Relaxed surfaces of SnSc2O5 (Cmcm)

Miller indices refer to the conventional cell with roughly a = 4.0 Å, b = 10.3 Å, c = 10.2 Å. A slab's termination, or an adsorbate's site, needn't be the most stable one. Unless it was free, the lattice is the bulk crystal's, which may come from another functional.

A (110) slab (30 O, 12 Sc and 6 Sn atoms), relaxed in r2SCAN:
48
Lattice="5.5699 0 0 0 10.4273 0 0 0 24.4705" pbc="T T F"
O 1.481 6.109 7.493
O 1.481 9.532 7.493
O 2.032 2.607 7.758
Sn 2.475 7.82 8.044
Sc 2.845 0.664 8.122
Sc 2.845 4.549 8.122
O 3.867 6.419 8.352
O 3.867 9.222 8.352
O 4.756 1.176 8.607
O 4.756 4.038 8.607
Sc 0.086 5.886 9.021
Sc 0.086 9.755 9.021
Sn 0.495 2.607 9.141
O 1.13 7.82 9.574
O 1.608 0.793 9.689
O 1.608 4.42 9.689
O 5.439 6.081 11.13
O 5.439 9.56 11.13
O 0.368 2.607 11.238
Sn 0.993 7.82 11.637
Sc 1.439 0.642 11.747
Sc 1.439 4.572 11.747
O 2.323 6.408 12.123
O 2.323 9.233 12.123
O 3.259 1.194 12.347
O 3.259 4.019 12.347
Sc 4.144 5.855 12.724
Sc 4.144 9.786 12.724
Sn 4.589 2.607 12.833
O 5.215 7.82 13.233
O 0.143 0.868 13.34
O 0.143 4.346 13.34
O 3.974 6.007 14.781
O 3.974 9.634 14.781
O 4.453 2.607 14.897
Sn 5.087 7.82 15.33
Sc 5.496 0.672 15.449
Sc 5.496 4.542 15.449
O 0.826 6.389 15.864
O 0.826 9.252 15.864
O 1.715 1.205 16.118
O 1.715 4.008 16.118
Sc 2.737 5.878 16.349
Sc 2.737 9.763 16.349
Sn 3.107 2.607 16.426
O 3.55 7.82 16.712
O 4.101 0.896 16.977
O 4.101 4.318 16.977

A (100) slab (60 O, 24 Sc and 12 Sn atoms), relaxed in r2SCAN:
96
Lattice="10.422 0 0 0 10.4273 0 0 0 24.7354" pbc="T T F"
O 0.411 1.188 7.301
O 0.411 4.025 7.301
O 10.011 6.402 7.301
O 10.011 9.239 7.301
O 2.973 0.918 7.45
O 2.973 4.296 7.45
O 7.449 6.131 7.45
O 7.449 9.51 7.45
Sc 8.9 0.659 7.51
O 8.028 2.607 7.473
Sc 8.9 4.554 7.51
Sc 1.522 5.873 7.51
O 2.394 7.82 7.473
Sc 1.522 9.768 7.51
Sn 1.808 2.607 7.592
Sn 8.614 7.82 7.592
O 5.727 1.183 9.343
Sn 7.142 2.607 9.334
O 5.727 4.03 9.343
O 4.695 6.397 9.343
Sn 3.28 7.82 9.334
O 4.695 9.244 9.343
Sc 3.764 0.68 9.365
O 8.367 0.783 9.428
O 8.367 4.43 9.428
Sc 3.764 4.534 9.365
Sc 6.658 5.894 9.365
O 2.055 5.997 9.428
O 2.055 9.644 9.428
Sc 6.658 9.747 9.365
O 2.543 2.607 9.494
O 7.879 7.82 9.494
O 7.807 2.607 11.319
O 2.615 7.82 11.319
Sc 8.981 0.638 11.4
O 3.142 0.867 11.386
O 0.482 1.196 11.415
O 0.482 4.017 11.415
O 3.142 4.347 11.386
Sc 8.981 4.576 11.4
Sc 1.441 5.852 11.4
O 7.28 6.08 11.386
O 9.94 6.41 11.415
O 9.94 9.231 11.415
O 7.28 9.561 11.386
Sc 1.441 9.789 11.4
Sn 1.902 2.607 11.452
Sn 8.52 7.82 11.452
Sc 3.77 0.638 13.336
O 8.353 0.867 13.349
O 5.693 1.196 13.321
Sn 7.113 2.607 13.284
O 5.693 4.017 13.321
O 8.353 4.347 13.349
Sc 3.77 4.576 13.336
Sc 6.652 5.852 13.336
O 2.069 6.08 13.349
O 4.729 6.41 13.321
Sn 3.309 7.82 13.284
O 4.729 9.231 13.321
O 2.069 9.561 13.349
Sc 6.652 9.789 13.336
O 2.596 2.607 13.416
O 7.826 7.82 13.416
O 7.754 2.607 15.241
O 2.668 7.82 15.241
O 3.156 0.783 15.308
O 3.156 4.43 15.308
O 7.266 5.997 15.308
O 7.266 9.644 15.308
Sc 8.975 0.68 15.371
O 0.516 1.183 15.392
Sn 1.931 2.607 15.401
O 0.516 4.03 15.392
Sc 8.975 4.534 15.371
Sc 1.447 5.894 15.371
O 9.906 6.397 15.392
Sn 8.491 7.82 15.401
O 9.906 9.244 15.392
Sc 1.447 9.747 15.371
Sn 7.019 2.607 17.143
Sn 3.403 7.82 17.143
Sc 3.689 0.659 17.225
Sc 3.689 4.554 17.225
Sc 6.732 5.873 17.225
Sc 6.732 9.768 17.225
O 8.184 0.918 17.286
O 2.817 2.607 17.262
O 8.184 4.296 17.286
O 2.238 6.131 17.286
O 7.605 7.82 17.262
O 2.238 9.51 17.286
O 5.622 1.188 17.435
O 5.622 4.025 17.435
O 4.8 6.402 17.435
O 4.8 9.239 17.435

A (023) slab (40 O, 16 Sc and 8 Sn atoms), relaxed in r2SCAN:
64
Lattice="3.9341 0 0 1.9671 18.7914 0 0 0 26.0926" pbc="T T F"
O 3.934 3.053 7.423
O 1.967 9.113 7.925
O 3.934 6.612 8.043
O 1.967 0.478 8.161
Sc 3.934 1.421 8.348
O 1.967 12.981 8.253
Sn 1.967 7.21 8.408
Sc 1.967 10.886 8.702
Sc 3.934 4.444 8.758
Sc 3.934 13.498 8.792
O 1.967 5.159 9.088
O 3.934 11.311 9.176
O 3.934 15.566 9.232
Sn 3.934 17.551 9.184
O 1.967 17.993 9.515
O 3.934 2.622 9.938
O 1.967 7.516 10.375
O 3.934 13.41 10.811
O 1.967 10.865 10.906
O 3.934 5.004 11.164
Sc 1.967 5.649 11.263
Sn 3.934 11.438 11.294
O 3.934 17.489 11.253
Sc 3.934 15.285 11.509
Sc 1.967 17.926 11.758
Sn 3.934 3.037 11.884
Sc 1.967 8.774 11.888
O 3.934 9.443 12.049
O 1.967 15.689 12.011
O 3.934 1.06 12.302
O 1.967 3.57 12.347
O 1.967 6.924 12.859
O 3.934 11.85 13.233
O 3.934 15.203 13.746
O 1.967 17.713 13.791
O 1.967 9.33 14.043
O 3.934 3.085 14.081
Sc 3.934 10 14.205
Sn 1.967 15.736 14.209
Sc 3.934 0.848 14.334
Sc 1.967 3.489 14.583
O 1.967 1.285 14.839
Sn 1.967 7.336 14.798
Sc 3.934 13.125 14.83
O 1.967 13.769 14.929
O 3.934 7.908 15.187
O 1.967 5.364 15.282
O 3.934 11.258 15.717
O 1.967 16.152 16.154
O 3.934 0.781 16.578
Sn 1.967 1.222 16.909
O 1.967 3.208 16.86
O 1.967 7.463 16.917
O 3.934 13.615 17.004
Sc 1.967 5.276 17.301
Sc 1.967 14.33 17.335
Sc 3.934 7.888 17.391
Sn 3.934 11.563 17.685
Sc 1.967 17.352 17.745
O 3.934 5.793 17.839
O 3.934 18.296 17.931
O 1.967 12.161 18.05
O 3.934 9.661 18.167
O 1.967 15.721 18.669

A (011) slab (30 O, 12 Sc and 6 Sn atoms), relaxed in r2SCAN:
48
Lattice="3.9341 0 0 0 14.7426 0 0 0 25.9274" pbc="T T F"
O 0 11.167 7.542
O 1.967 13.652 7.836
Sn 1.967 11.713 8.012
Sc 0 8.966 8.193
O 1.967 9.558 8.271
O 0 7.069 8.551
Sc 1.967 0.486 8.986
O 1.967 2.583 8.995
O 0 0.759 9.535
Sc 0 3.011 9.629
O 1.967 11.593 9.991
O 0 9.095 10.275
Sn 0 6.825 10.507
O 0 4.816 10.569
Sc 1.967 9.599 10.607
O 1.967 7.368 11.071
O 1.967 14.735 11.139
Sn 0 0.483 11.616
O 0 2.485 11.602
Sc 1.967 12.547 11.712
O 0 13.129 11.994
O 1.967 10.557 12.33
Sc 0 4.254 12.604
O 0 6.481 12.674
O 1.967 4.563 13.253
Sc 1.967 6.79 13.324
O 0 0.487 13.597
O 1.967 12.657 13.933
Sc 0 13.239 14.215
O 1.967 8.559 14.325
Sn 1.967 10.561 14.311
O 0 11.051 14.789
O 0 3.676 14.856
Sc 0 1.444 15.32
Sn 1.967 4.219 15.42
O 1.967 6.228 15.358
O 1.967 1.949 15.652
O 0 14.194 15.936
Sc 1.967 8.033 16.298
O 1.967 10.285 16.392
O 0 8.461 16.933
Sc 0 10.557 16.941
O 1.967 3.975 17.376
O 0 1.486 17.656
Sc 1.967 2.078 17.734
Sn 0 14.074 17.915
O 0 12.135 18.092
O 1.967 14.62 18.386
